Relaxed point defects in BaSrV4N8 (P-31m)

Each is one defect in a periodic cell, named by the atoms that it adds and removes. Nearby atoms may have rearranged, and its site needn't be the most stable one. Unless it was free, the lattice is the bulk crystal's, which may come from another functional.

One interstitial V atom (Ba4N32Sr4V17, charge +4, atomic moments summing to 0.9 μB), loosely relaxed in r2SCAN:
57
Lattice="-5.4408 0 8.0597 -5.4408 0 -8.0597 -5.4408 -9.4237 0" pbc="T T T"
N -9.16 -6.298 -5.798
N -6.403 -1.793 -5.796
Sr -11.043 -9.415 -4.024
Sr -8.218 -4.602 -4.017
N -7.375 -9.414 -2.737
N -13.076 -9.415 -2.393
N -9.876 -7.712 -2.302
N -12.593 -6.433 -2.264
N -7.211 -6.362 -2.323
N -7.153 -2.97 -2.262
N -4.435 -1.694 -2.304
N -10.155 -4.776 -2.225
N -4.717 -4.632 -2.225
N -9.873 -1.817 -2.221
V -8.133 -7.819 -1.918
V -2.691 -1.59 -1.924
V -13.612 -7.802 -1.762
V -5.485 -6.188 -1.771
V -10.923 -3.22 -1.771
V -8.173 -1.601 -1.757
V -10.884 -6.328 -1.732
V -5.443 -3.078 -1.733
N -2.614 -1.534 -0.151
N -8.055 -7.875 -0.146
Ba -10.821 -9.414 -0.008
N -13.614 -7.835 0.043
N -5.506 -6.166 0.004
Ba -8.196 -4.733 -0.007
Ba -2.756 -4.674 -0.011
N -10.948 -3.241 0.003
N -8.17 -1.569 0.047
N -10.952 -6.43 0.098
N -5.512 -2.975 0.097
V -2.642 -1.606 1.649
V -8.081 -7.807 1.653
V -13.7 -7.724 1.766
V -5.464 -6.16 1.785
V -10.904 -3.246 1.784
V -8.261 -1.681 1.77
V -10.935 -6.406 1.864
V -5.497 -2.998 1.864
N -8.714 -9.418 2.061
N -6.401 -7.615 2.264
N -9.207 -6.542 2.294
N -11.624 -4.824 2.314
N -6.183 -4.582 2.313
N -9.161 -3.108 2.264
N -3.769 -2.866 2.296
N -14.252 -9.413 2.464
N -11.99 -7.919 2.608
N -6.55 -1.486 2.61
V -12.688 -9.413 3.46
Sr -8.219 -4.804 4.042
Sr -9.944 -9.419 4.138
N -7.207 -3.046 5.733
N -9.873 -7.587 5.834
Ba -10.878 -9.413 8.05

N in place of one Ba atom (Ba3N33Sr4V16, charge +1), loosely relaxed in r2SCAN:
56
Lattice="-5.4408 0 8.0597 -5.4408 0 -8.0597 -5.4408 -9.4237 0" pbc="T T T"
N -9.159 -6.412 -5.791
N -6.485 -1.829 -5.692
Sr -5.526 -0.002 -4.154
Sr -8.171 -4.666 -4.046
N -9.902 -1.776 -2.36
N -9.864 -7.734 -2.342
N -12.623 -6.452 -2.288
N -7.213 -6.409 -2.297
N -10.173 -4.734 -2.301
N -4.723 -4.696 -2.299
N -7.17 -2.973 -2.288
N -4.42 -1.692 -2.34
N -7.47 0 -2.289
N -6.88 -9.413 -1.849
V -13.642 -7.863 -1.758
V -8.194 -7.76 -1.75
V -10.902 -6.309 -1.811
V -5.454 -6.256 -1.769
V -10.892 -3.168 -1.771
V -5.454 -3.12 -1.808
V -8.196 -1.566 -1.759
V -2.751 -1.651 -1.748
Ba -10.937 -9.423 -0.026
N -13.568 -7.838 0.006
N -8.263 -7.752 -0.041
N -10.899 -6.312 -0.023
N -5.455 -6.191 -0.014
Ba -13.613 -4.772 0.002
Ba -8.17 -4.653 -0.002
N -10.894 -3.232 -0.015
N -5.454 -3.114 -0.021
N -2.819 -1.672 -0.038
N -8.129 -1.586 0.007
V -13.624 -7.864 1.798
V -8.139 -7.82 1.782
V -10.899 -6.306 1.772
V -5.441 -6.26 1.778
V -10.881 -3.162 1.778
V -5.458 -3.119 1.773
V -8.184 -1.557 1.796
V -2.698 -1.6 1.785
N -8.83 -9.421 2.225
N -11.884 -7.71 2.296
N -9.161 -6.457 2.293
N -11.613 -4.74 2.281
N -6.173 -4.684 2.283
N -9.16 -3.008 2.269
N -3.723 -2.96 2.298
N -6.445 -1.717 2.296
N -14.254 -9.422 2.417
N -6.484 -7.596 2.365
Sr -5.224 -0.008 3.882
Sr -8.168 -4.748 4.013
N -9.923 -7.671 5.717
N -7.209 -2.999 5.761
N -11.254 -9.408 6.685

N in place of one Ba atom (Ba3N33Sr4V16, charge +3), loosely relaxed in r2SCAN:
56
Lattice="-5.4408 0 8.0597 -5.4408 0 -8.0597 -5.4408 -9.4237 0" pbc="T T T"
N -9.171 -6.437 -5.777
N -6.486 -1.799 -5.652
Sr -10.885 -9.423 -4.091
Sr -8.151 -4.7 -4.041
N -9.78 -7.688 -2.301
N -12.651 -6.535 -2.287
N -4.782 -4.802 -2.31
N -10.221 -4.621 -2.31
N -7.216 -2.889 -2.285
N -4.339 -1.74 -2.304
N -7.22 -6.354 -2.222
N -7.339 -0.001 -2.213
V -10.879 -6.277 -1.842
V -5.442 -3.146 -1.842
V -13.637 -7.941 -1.729
V -8.08 -7.826 -1.72
V -5.512 -6.349 -1.726
V -10.951 -3.074 -1.724
V -2.639 -1.595 -1.721
V -8.199 -1.481 -1.727
N -10.862 -6.262 -0.064
N -5.421 -3.162 -0.064
Ba -5.393 -0.005 -0.105
N -13.591 -7.872 -0.021
N -8.187 -7.787 -0.012
N -5.471 -6.247 -0.022
Ba -8.184 -4.665 -0.008
N -10.913 -3.176 -0.02
N -8.156 -1.551 -0.02
N -2.747 -1.636 -0.014
V -10.877 -6.25 1.735
V -5.437 -3.171 1.734
V -13.634 -7.86 1.804
V -8.142 -7.836 1.811
V -5.458 -6.298 1.809
V -10.907 -3.125 1.812
V -8.201 -1.56 1.804
V -2.704 -1.585 1.81
N -11.916 -7.631 2.216
N -6.482 -1.794 2.214
N -8.857 -9.422 2.256
N -9.182 -6.464 2.313
N -11.616 -4.701 2.265
N -6.171 -4.724 2.263
N -9.179 -2.983 2.285
N -3.743 -2.957 2.313
N -6.481 -7.622 2.404
N -14.174 -9.421 2.484
Sr -5.519 -0.002 3.606
Sr -8.149 -4.723 4.017
N -7.217 -3.067 5.839
N -12.248 -9.423 6.02
N -10.213 -8.249 6.006
N -4.772 -1.173 6.008
N -5.448 -0.001 6.141
Ba -8.182 -4.757 8.052

N in place of one Ba atom (Ba3N33Sr4V16, charge -1), loosely relaxed in r2SCAN:
56
Lattice="-5.4408 0 8.0597 -5.4408 0 -8.0597 -5.4408 -9.4237 0" pbc="T T T"
N -9.07 -6.391 -5.82
N -6.469 -1.811 -5.719
Sr -8.106 -4.694 -4.055
Sr -5.305 -0.207 -4.04
N -9.893 -7.743 -2.39
N -4.693 -4.759 -2.37
N -9.811 -1.817 -2.419
N -7.386 -0.015 -2.351
N -2.071 -0.027 -2.397
N -7.161 -6.462 -2.3
N -12.601 -6.437 -2.329
N -10.125 -4.749 -2.348
N -7.125 -3.005 -2.336
N -4.401 -1.791 -2.319
V -10.869 -6.313 -1.852
V -13.587 -7.879 -1.843
V -8.18 -7.89 -1.844
V -5.415 -6.326 -1.842
V -10.84 -3.162 -1.831
V -5.415 -3.193 -1.832
V -8.138 -1.583 -1.832
V -2.677 -1.605 -1.806
N -13.515 -7.857 -0.054
N -8.314 -7.871 -0.053
N -10.873 -6.313 -0.06
Ba -13.542 -4.729 -0.063
N -8.088 -1.62 -0.051
Ba -5.454 -0.061 -0.064
N -5.376 -6.188 -0.05
Ba -8.148 -4.736 -0.042
N -10.844 -3.224 -0.05
N -5.416 -3.176 -0.042
N -2.737 -1.658 -0.021
V -8.257 -7.978 1.713
N -6.247 -8.047 1.733
V -13.563 -7.885 1.711
V -10.871 -6.313 1.735
V -5.292 -6.267 1.714
V -10.869 -3.151 1.73
V -8.155 -1.578 1.728
V -2.704 -1.627 1.743
V -5.424 -3.163 1.75
N -11.849 -7.748 2.244
N -9.154 -6.471 2.225
N -11.581 -4.738 2.25
N -6.137 -4.738 2.237
N -3.536 -0.055 2.248
N -9.152 -2.99 2.267
N -3.692 -3.041 2.253
N -6.429 -1.757 2.262
N -8.806 -0.004 2.307
N -6.614 -7.406 2.755
Sr -8.141 -4.753 3.967
Sr -5.479 -0.04 4.075
N -9.835 -7.677 5.644
N -7.132 -3.016 5.721

N in place of one Ba atom (Ba3N33Sr4V16, charge -3), loosely relaxed in r2SCAN:
56
Lattice="-5.4408 0 8.0597 -5.4408 0 -8.0597 -5.4408 -9.4237 0" pbc="T T T"
Ba -8.149 -4.695 -8.039
N -9.135 -6.431 -5.751
N -6.447 -1.777 -5.664
Sr -5.294 -0.001 -4.051
Sr -8.149 -4.675 -4.009
N -7.802 -9.419 -2.971
N -9.792 -1.822 -2.386
N -12.578 -6.42 -2.285
N -7.144 -6.437 -2.285
N -10.109 -4.712 -2.27
N -4.67 -4.706 -2.268
N -7.138 -3.001 -2.281
N -7.381 0 -2.293
N -9.884 -7.703 -2.226
N -4.449 -1.717 -2.222
V -8.078 -7.886 -1.777
V -13.565 -7.85 -1.784
V -10.85 -6.289 -1.761
V -5.399 -6.286 -1.765
V -10.841 -3.134 -1.759
V -5.41 -3.131 -1.753
V -8.127 -1.572 -1.783
V -2.639 -1.537 -1.771
N -1.512 -0.004 -1.78
N -13.501 -7.792 -0.002
N -8.221 -7.777 0.046
N -10.869 -6.265 0.036
N -5.411 -6.22 0.011
Ba -8.147 -4.728 0.018
N -10.858 -3.205 0.014
N -5.433 -3.156 0.044
N -2.783 -1.652 0.047
N -8.061 -1.628 0.001
Ba -5.407 0 0.029
V -13.579 -7.852 1.767
V -8.137 -7.86 1.797
V -10.865 -6.28 1.828
V -5.425 -6.303 1.8
V -10.872 -3.122 1.803
V -5.431 -3.145 1.835
V -8.143 -1.57 1.771
V -2.701 -1.567 1.802
N -14.27 -9.421 2.258
N -11.85 -7.713 2.317
N -9.15 -6.423 2.324
N -11.605 -4.703 2.327
N -6.167 -4.725 2.328
N -9.14 -2.993 2.308
N -3.713 -3.002 2.328
N -6.414 -1.711 2.322
N -3.46 -0.001 2.309
N -6.441 -7.648 2.391
Sr -10.852 -9.422 4.132
Sr -8.151 -4.747 4.051
N -9.788 -7.597 5.669
N -7.145 -2.986 5.778

N in place of one Ba atom (Ba3N33Sr4V16, charge +2, atomic moments summing to 0.7 μB), loosely relaxed in r2SCAN:
56
Lattice="-5.4408 0 8.0597 -5.4408 0 -8.0597 -5.4408 -9.4237 0" pbc="T T T"
N -9.169 -6.431 -5.774
N -6.483 -1.798 -5.655
Sr -10.888 -9.421 -4.11
Sr -8.146 -4.702 -4.044
N -9.782 -7.691 -2.296
N -12.657 -6.54 -2.29
N -4.778 -4.806 -2.31
N -10.215 -4.621 -2.307
N -7.215 -2.883 -2.288
N -4.345 -1.731 -2.296
N -7.212 -6.369 -2.225
N -7.354 -0.002 -2.215
N -1.403 -0.002 -2.059
V -10.885 -6.279 -1.842
V -5.443 -3.147 -1.841
V -13.661 -7.943 -1.735
V -8.068 -7.845 -1.726
V -5.502 -6.365 -1.731
V -10.936 -3.061 -1.728
V -2.632 -1.582 -1.724
V -8.223 -1.481 -1.735
Ba -10.858 -9.422 -0.074
N -10.864 -6.259 -0.067
N -5.425 -3.162 -0.066
N -13.591 -7.871 -0.013
N -8.189 -7.789 -0.006
N -5.472 -6.246 -0.015
Ba -8.174 -4.677 -0.011
N -10.914 -3.177 -0.011
N -8.149 -1.551 -0.014
N -2.747 -1.635 -0.003
V -10.879 -6.251 1.738
V -5.436 -3.171 1.738
V -13.633 -7.858 1.794
V -8.148 -7.842 1.803
V -5.457 -6.299 1.802
V -10.897 -3.124 1.806
V -8.194 -1.561 1.792
V -2.703 -1.581 1.805
N -11.907 -7.633 2.226
N -6.468 -1.79 2.226
N -9.18 -6.451 2.305
N -11.619 -4.701 2.268
N -6.177 -4.722 2.268
N -9.169 -2.989 2.287
N -3.737 -2.971 2.304
N -3.429 0 2.265
N -6.485 -7.624 2.399
N -14.177 -9.421 2.471
Sr -5.525 0.001 3.647
Sr -8.145 -4.718 4.017
N -7.206 -3.053 5.838
N -10.196 -8.221 5.987
N -4.757 -1.201 5.989
N -5.449 0 6.184
Ba -8.176 -4.745 8.041

N in place of one Ba atom (Ba3N33Sr4V16, charge -2, atomic moments summing to 0.7 μB), loosely relaxed in r2SCAN:
56
Lattice="-5.4408 0 8.0597 -5.4408 0 -8.0597 -5.4408 -9.4237 0" pbc="T T T"
N -9.116 -6.423 -5.815
N -6.471 -1.84 -5.716
Sr -8.121 -4.693 -4.072
Sr -5.356 -0.12 -4.102
N -9.89 -7.739 -2.376
N -10.13 -4.75 -2.355
N -4.684 -4.731 -2.377
N -9.822 -1.819 -2.42
N -2.051 -0.028 -2.395
N -12.609 -6.442 -2.291
N -7.159 -6.448 -2.317
N -7.136 -3.013 -2.343
N -4.416 -1.751 -2.348
N -7.392 -0.026 -2.336
V -5.411 -3.17 -1.85
V -13.594 -7.889 -1.826
V -8.162 -7.882 -1.834
V -10.87 -6.318 -1.847
V -5.415 -6.309 -1.837
V -10.852 -3.165 -1.833
V -8.147 -1.594 -1.826
V -2.687 -1.598 -1.827
N -8.295 -7.861 -0.064
N -10.867 -6.315 -0.058
N -5.367 -6.179 -0.068
Ba -13.569 -4.736 -0.062
N -10.856 -3.242 -0.054
N -5.412 -3.154 -0.061
Ba -5.439 -0.037 -0.055
N -13.523 -7.87 -0.036
Ba -8.144 -4.743 -0.038
N -2.75 -1.654 -0.039
N -8.081 -1.64 -0.047
V -13.574 -7.894 1.732
V -8.174 -7.946 1.724
V -10.869 -6.32 1.736
V -5.362 -6.317 1.722
V -10.863 -3.166 1.731
V -5.421 -3.164 1.733
V -8.143 -1.6 1.738
V -2.695 -1.621 1.73
N -6.23 -8.063 1.766
N -9.157 -6.457 2.205
N -11.596 -4.742 2.243
N -6.156 -4.721 2.201
N -3.69 -3.036 2.24
N -3.487 -0.038 2.241
N -11.852 -7.75 2.256
N -9.139 -3.021 2.261
N -6.416 -1.751 2.263
N -8.777 -0.029 2.332
N -6.622 -7.377 2.883
Sr -8.11 -4.822 3.952
Sr -5.462 -0.035 4.069
N -9.829 -7.666 5.642
N -7.142 -3.021 5.711

N in place of one Sr atom (Ba4N33Sr3V16, charge +1), loosely relaxed in r2SCAN:
56
Lattice="-5.4408 0 8.0597 -5.4408 0 -8.0597 -5.4408 -9.4237 0" pbc="T T T"
Ba -8.143 -4.692 -8.042
N -9.198 -6.46 -5.781
N -6.463 -1.154 -5.701
N -11.321 -9.422 -5.431
Sr -8.17 -4.768 -4.008
N -12.576 -6.397 -2.325
N -7.15 -6.443 -2.27
N -7.135 -3.026 -2.321
N -9.887 -1.711 -2.323
N -7.46 -0.001 -2.307
N -2.008 -0.001 -2.261
N -9.872 -7.631 -2.234
N -4.676 -4.778 -2.237
N -10.114 -4.65 -2.237
N -4.424 -1.801 -2.23
V -13.575 -7.836 -1.856
V -8.135 -1.588 -1.851
V -8.177 -7.842 -1.803
V -5.424 -6.328 -1.751
V -10.876 -6.223 -1.768
V -5.436 -3.204 -1.765
V -10.862 -3.1 -1.751
V -2.73 -1.586 -1.799
Ba -10.771 -0.001 -0.156
Ba -5.486 -0.002 -0.163
N -13.546 -7.813 -0.052
N -8.175 -7.859 0.034
N -10.896 -6.183 0.04
Ba -8.143 -4.73 0.018
N -5.453 -3.241 0.042
N -8.105 -1.608 -0.048
N -2.73 -1.568 0.038
N -5.476 -6.443 0.082
N -10.913 -2.982 0.082
V -13.534 -7.821 1.732
V -8.094 -1.598 1.736
V -8.313 -7.932 1.757
V -10.852 -6.159 1.816
V -5.413 -3.261 1.819
V -2.873 -1.493 1.761
V -5.451 -6.468 1.854
V -10.894 -2.952 1.854
N -14.092 -9.421 2.217
N -3.771 0 2.173
N -11.86 -7.537 2.331
N -9.103 -6.414 2.298
N -6.129 -4.884 2.334
N -11.569 -4.538 2.334
N -9.201 -2.958 2.279
N -3.663 -3.011 2.301
N -6.419 -1.882 2.334
N -6.463 -8.267 2.358
Sr -11.039 -9.422 3.995
Sr -8.174 -4.654 4.05
N -9.888 -7.715 5.736
N -7.147 -2.986 5.792

N in place of one Sr atom (Ba4N33Sr3V16, charge +3), loosely relaxed in r2SCAN:
56
Lattice="-5.4408 0 8.0597 -5.4408 0 -8.0597 -5.4408 -9.4237 0" pbc="T T T"
Ba -8.144 -4.669 -8.025
N -11.574 -8.244 -5.777
N -9.105 -6.334 -5.823
N -6.133 -1.18 -5.775
N -4.084 0 -5.781
N -5.451 -0.001 -5.694
Sr -8.174 -4.687 -3.991
N -7.472 -9.42 -2.347
N -12.608 -6.433 -2.252
N -7.163 -6.419 -2.265
N -7.156 -2.99 -2.253
N -9.881 -1.765 -2.335
N -12.94 -9.421 -2.241
N -9.881 -7.665 -2.216
N -10.145 -4.711 -2.235
N -4.699 -4.716 -2.239
N -4.431 -1.758 -2.217
V -13.615 -7.839 -1.802
V -8.175 -7.847 -1.816
V -5.439 -6.27 -1.784
V -10.877 -3.153 -1.782
V -8.165 -1.583 -1.801
V -2.726 -1.573 -1.817
V -10.89 -6.28 -1.735
V -5.437 -3.146 -1.738
Ba -5.5 -0.002 -0.071
N -13.673 -7.879 0.048
N -8.099 -7.874 0.036
Ba -8.145 -4.754 0.038
N -8.227 -1.546 0.048
N -2.652 -1.546 0.036
N -10.907 -6.275 0.082
N -5.451 -6.346 0.063
N -5.458 -3.151 0.078
N -10.892 -3.079 0.065
V -8.128 -7.949 1.769
V -13.716 -7.842 1.786
V -5.381 -6.367 1.803
V -10.895 -6.283 1.841
V -10.825 -3.059 1.805
V -5.451 -3.142 1.838
V -8.273 -1.583 1.784
V -2.684 -1.476 1.768
N -9.107 -3.088 2.237
N -3.584 -0.001 2.175
N -12.012 -7.679 2.311
N -9.128 -6.555 2.305
N -6.102 -4.807 2.323
N -11.545 -4.617 2.327
N -3.684 -2.87 2.302
N -6.569 -1.748 2.31
Sr -5.447 -0.003 3.974
Sr -8.17 -4.733 4.066
N -9.89 -7.662 5.722
N -7.158 -3 5.793
Ba -5.447 0 7.748

N in place of one Sr atom (Ba4N33Sr3V16, charge -1), loosely relaxed in r2SCAN:
56
Lattice="-5.4408 0 8.0597 -5.4408 0 -8.0597 -5.4408 -9.4237 0" pbc="T T T"
N -6.452 -1.834 -5.809
N -9.182 -6.448 -5.724
Sr -8.102 -4.679 -4.076
N -10.78 -7.905 -3.16
N -9.777 -7.844 -2.497
N -10.192 -4.779 -2.402
N -7.157 -6.461 -2.347
N -4.719 -4.72 -2.338
N -7.164 -2.999 -2.299
N -9.88 -1.764 -2.326
N -12.892 -9.401 -2.215
N -12.765 -6.337 -2.192
N -4.41 -1.723 -2.246
N -1.83 -0.034 -2.236
V -10.959 -6.304 -1.902
V -8.013 -7.918 -1.787
V -13.655 -7.845 -1.759
V -5.427 -6.284 -1.807
V -10.882 -3.173 -1.835
V -5.431 -3.131 -1.816
V -8.157 -1.571 -1.796
V -2.691 -1.591 -1.782
N -10.842 -6.432 -0.103
N -10.862 -3.207 -0.057
N -13.659 -7.855 0.043
N -8.198 -7.901 -0.049
N -5.427 -6.267 -0.025
Ba -13.604 -4.74 -0.006
Ba -8.161 -4.736 -0.039
N -5.444 -3.161 -0.017
N -8.174 -1.609 -0.005
N -2.71 -1.616 -0.002
Ba -5.495 -0.092 -0.005
Ba -10.851 -0.063 0.094
V -10.882 -6.361 1.704
V -13.614 -7.877 1.819
V -8.171 -7.884 1.781
V -5.449 -6.285 1.776
V -10.881 -3.209 1.755
V -5.452 -3.163 1.773
V -8.163 -1.606 1.794
V -2.718 -1.615 1.791
N -6.465 -7.705 2.187
N -11.637 -4.793 2.197
N -11.856 -7.756 2.273
N -9.169 -6.462 2.269
N -6.211 -4.725 2.272
N -9.156 -3.053 2.255
N -3.731 -3.026 2.295
N -6.419 -1.733 2.284
N -8.862 -0.041 2.277
N -3.456 -0.031 2.271
Sr -8.187 -4.728 4.006
Sr -5.4 -0.03 4.014
N -7.168 -3.02 5.74
N -9.928 -7.731 5.758

N in place of one Sr atom (Ba4N33Sr3V16, charge -3), loosely relaxed in r2SCAN:
56
Lattice="-5.4408 0 8.0597 -5.4408 0 -8.0597 -5.4408 -9.4237 0" pbc="T T T"
Ba -5.431 -0.047 -7.943
N -6.457 -1.828 -5.83
N -9.137 -6.454 -5.746
Sr -8.119 -4.737 -4.045
N -10.733 -7.71 -3.123
N -9.63 -7.798 -2.476
N -10.202 -4.753 -2.414
N -7.12 -6.398 -2.3
N -4.69 -4.695 -2.32
N -7.168 -3.01 -2.32
N -9.893 -1.772 -2.336
N -4.42 -1.729 -2.258
N -1.828 -0.082 -2.262
N -12.948 -9.42 -2.242
N -12.791 -6.309 -2.186
V -11.01 -6.302 -1.913
V -13.668 -7.856 -1.76
V -8.022 -7.933 -1.796
V -5.432 -6.277 -1.781
V -10.893 -3.189 -1.838
V -5.43 -3.135 -1.823
V -8.172 -1.591 -1.807
V -2.7 -1.598 -1.802
N -10.854 -6.42 -0.067
Ba -5.445 -0.03 -0.113
N -13.652 -7.869 0.025
N -8.179 -7.909 0.006
N -5.413 -6.251 0.003
Ba -8.177 -4.784 -0.036
Ba -2.744 -4.738 0.005
N -10.87 -3.217 -0.048
N -5.451 -3.165 -0.014
N -8.177 -1.625 -0.015
N -2.718 -1.628 -0.006
V -10.881 -6.361 1.707
V -13.603 -7.894 1.812
V -8.177 -7.893 1.768
V -5.437 -6.303 1.806
V -10.889 -3.213 1.756
V -5.455 -3.17 1.77
V -8.164 -1.611 1.78
V -2.73 -1.628 1.779
N -6.443 -7.7 2.169
N -11.639 -4.781 2.23
N -11.855 -7.777 2.273
N -9.168 -6.452 2.273
N -6.215 -4.723 2.281
N -9.154 -3.053 2.261
N -3.735 -3.05 2.305
N -6.427 -1.728 2.276
N -8.868 -0.05 2.259
N -3.468 -0.057 2.274
Sr -8.193 -4.726 4
Sr -5.399 -0.04 4.009
N -7.179 -3.035 5.727
N -9.942 -7.753 5.776

N in place of one Sr atom (Ba4N33Sr3V16, charge +2, atomic moments summing to 0.8 μB), loosely relaxed in r2SCAN:
56
Lattice="-5.4408 0 8.0597 -5.4408 0 -8.0597 -5.4408 -9.4237 0" pbc="T T T"
Ba -8.156 -4.69 -8.029
N -11.588 -8.226 -5.783
N -9.111 -6.341 -5.833
N -6.147 -1.2 -5.782
N -4.063 0.001 -5.786
N -5.452 -0.001 -5.664
Sr -8.176 -4.702 -3.983
N -7.467 -9.421 -2.346
N -12.609 -6.427 -2.253
N -7.162 -6.423 -2.278
N -7.16 -2.996 -2.252
N -9.886 -1.756 -2.334
N -9.884 -7.662 -2.203
N -10.142 -4.712 -2.241
N -4.697 -4.716 -2.243
N -4.435 -1.76 -2.201
N -7.498 -0.001 -2.241
V -13.613 -7.844 -1.795
V -8.173 -7.848 -1.805
V -5.441 -6.275 -1.78
V -10.88 -3.149 -1.778
V -8.169 -1.582 -1.793
V -2.724 -1.572 -1.804
V -10.891 -6.276 -1.736
V -5.439 -3.149 -1.738
Ba -10.915 -9.422 -0.086
N -13.674 -7.876 0.039
N -8.087 -7.877 0.027
N -5.45 -6.347 0.05
Ba -8.155 -4.735 0.03
N -8.23 -1.547 0.04
N -2.642 -1.545 0.029
N -10.904 -6.265 0.084
N -5.46 -3.159 0.081
N -10.891 -3.078 0.052
V -13.724 -7.856 1.789
V -8.111 -7.95 1.774
V -5.393 -6.387 1.805
V -10.896 -6.281 1.842
V -5.451 -3.145 1.839
V -10.831 -3.039 1.807
V -8.282 -1.565 1.789
V -2.67 -1.474 1.776
N -9.108 -3.082 2.227
N -3.583 0 2.168
N -12.009 -7.682 2.31
N -9.127 -6.554 2.307
N -6.106 -4.813 2.322
N -11.548 -4.611 2.325
N -3.683 -2.872 2.307
N -6.567 -1.744 2.308
Sr -5.438 -0.002 3.993
Sr -8.175 -4.72 4.074
N -9.889 -7.668 5.723
N -7.16 -3.001 5.781
Ba -10.885 -9.423 7.735

N in place of one Sr atom (Ba4N33Sr3V16, charge -2, atomic moments summing to 0.8 μB), loosely relaxed in r2SCAN:
56
Lattice="-5.4408 0 8.0597 -5.4408 0 -8.0597 -5.4408 -9.4237 0" pbc="T T T"
Ba -5.427 -0.046 -7.96
N -6.452 -1.829 -5.817
N -9.158 -6.45 -5.736
Sr -8.104 -4.706 -4.063
N -10.757 -7.84 -3.162
N -9.712 -7.818 -2.5
N -10.194 -4.77 -2.405
N -7.14 -6.415 -2.316
N -4.702 -4.702 -2.331
N -7.168 -3.006 -2.307
N -9.897 -1.766 -2.326
N -4.416 -1.723 -2.254
N -1.845 -0.05 -2.254
N -12.924 -9.42 -2.22
N -12.757 -6.344 -2.191
V -10.95 -6.307 -1.905
V -13.662 -7.851 -1.761
V -8.035 -7.922 -1.794
V -5.433 -6.278 -1.797
V -10.891 -3.178 -1.834
V -5.432 -3.134 -1.821
V -8.171 -1.585 -1.794
V -2.697 -1.594 -1.792
N -10.84 -6.424 -0.091
N -10.868 -3.211 -0.053
N -13.654 -7.861 0.036
N -8.186 -7.9 -0.008
N -5.419 -6.26 -0.014
Ba -8.162 -4.744 -0.035
N -5.447 -3.161 -0.016
N -8.179 -1.618 -0.004
N -2.715 -1.623 -0.006
Ba -5.468 -0.068 -0.039
V -10.88 -6.36 1.705
V -13.608 -7.884 1.816
V -8.173 -7.889 1.771
V -5.441 -6.293 1.787
V -10.885 -3.21 1.756
V -5.456 -3.166 1.77
V -8.164 -1.61 1.792
V -2.724 -1.624 1.785
N -6.452 -7.692 2.186
N -11.641 -4.789 2.205
N -11.854 -7.765 2.272
N -9.173 -6.454 2.272
N -6.215 -4.723 2.275
N -9.158 -3.055 2.265
N -3.734 -3.039 2.298
N -6.424 -1.73 2.284
N -8.868 -0.046 2.27
N -3.457 -0.047 2.272
Sr -8.185 -4.738 4.005
Sr -5.399 -0.033 4.009
N -7.175 -3.029 5.735
N -9.935 -7.736 5.76
Ba -8.17 -4.741 8.049

N in place of one V atom (Ba4N33Sr4V15, charge +2, atomic moments summing to 1.3 μB), loosely relaxed in r2SCAN:
56
Lattice="-5.4408 0 8.0597 -5.4408 0 -8.0597 -5.4408 -9.4237 0" pbc="T T T"
N -9.518 -6.424 -5.989
N -6.394 -1.692 -5.788
Sr -10.905 -9.378 -4.041
Sr -8.199 -4.759 -4.038
N -7.425 -9.401 -2.285
N -9.858 -7.68 -2.311
N -12.61 -6.471 -2.308
N -10.188 -4.717 -2.308
N -7.152 -3.012 -2.302
N -9.873 -1.723 -2.291
N -4.454 -1.714 -2.301
N -7.428 -0.003 -2.282
N -7.123 -6.401 -2.204
N -4.68 -4.757 -2.221
V -13.604 -7.871 -1.781
V -8.151 -7.84 -1.782
V -10.892 -6.287 -1.781
V -10.89 -3.134 -1.804
V -5.427 -3.143 -1.795
V -8.146 -1.592 -1.788
V -2.727 -1.55 -1.785
V -5.427 -6.276 -1.639
N -13.617 -7.903 0.015
N -8.199 -7.811 0.018
N -10.928 -6.295 0.011
Ba -13.551 -4.656 -0.009
Ba -8.223 -4.694 -0.012
N -10.883 -3.144 -0.007
N -5.386 -3.126 -0.002
N -8.134 -1.615 0.007
N -2.714 -1.528 0.009
Ba -10.868 -0.077 -0.007
Ba -5.437 -0.028 -0.001
N -5.434 -6.294 0.227
N -5.452 -6.266 1.62
V -13.734 -7.867 1.77
V -8.116 -7.739 1.771
V -10.953 -6.267 1.802
V -5.378 -3.251 1.761
V -10.883 -3.144 1.776
V -8.149 -1.638 1.794
V -2.678 -1.532 1.797
N -6.262 -7.374 2.092
N -6.008 -5.013 2.078
N -8.736 -9.344 2.345
N -9.2 -6.436 2.297
N -11.667 -4.695 2.279
N -9.149 -3.047 2.277
N -3.697 -2.976 2.277
N -6.448 -1.906 2.346
N -8.886 -0.031 2.283
N -12.042 -7.599 2.362
Sr -10.879 -9.418 4.017
Sr -8.097 -4.723 4.016
N -7.178 -2.973 5.771
N -9.927 -7.696 5.865
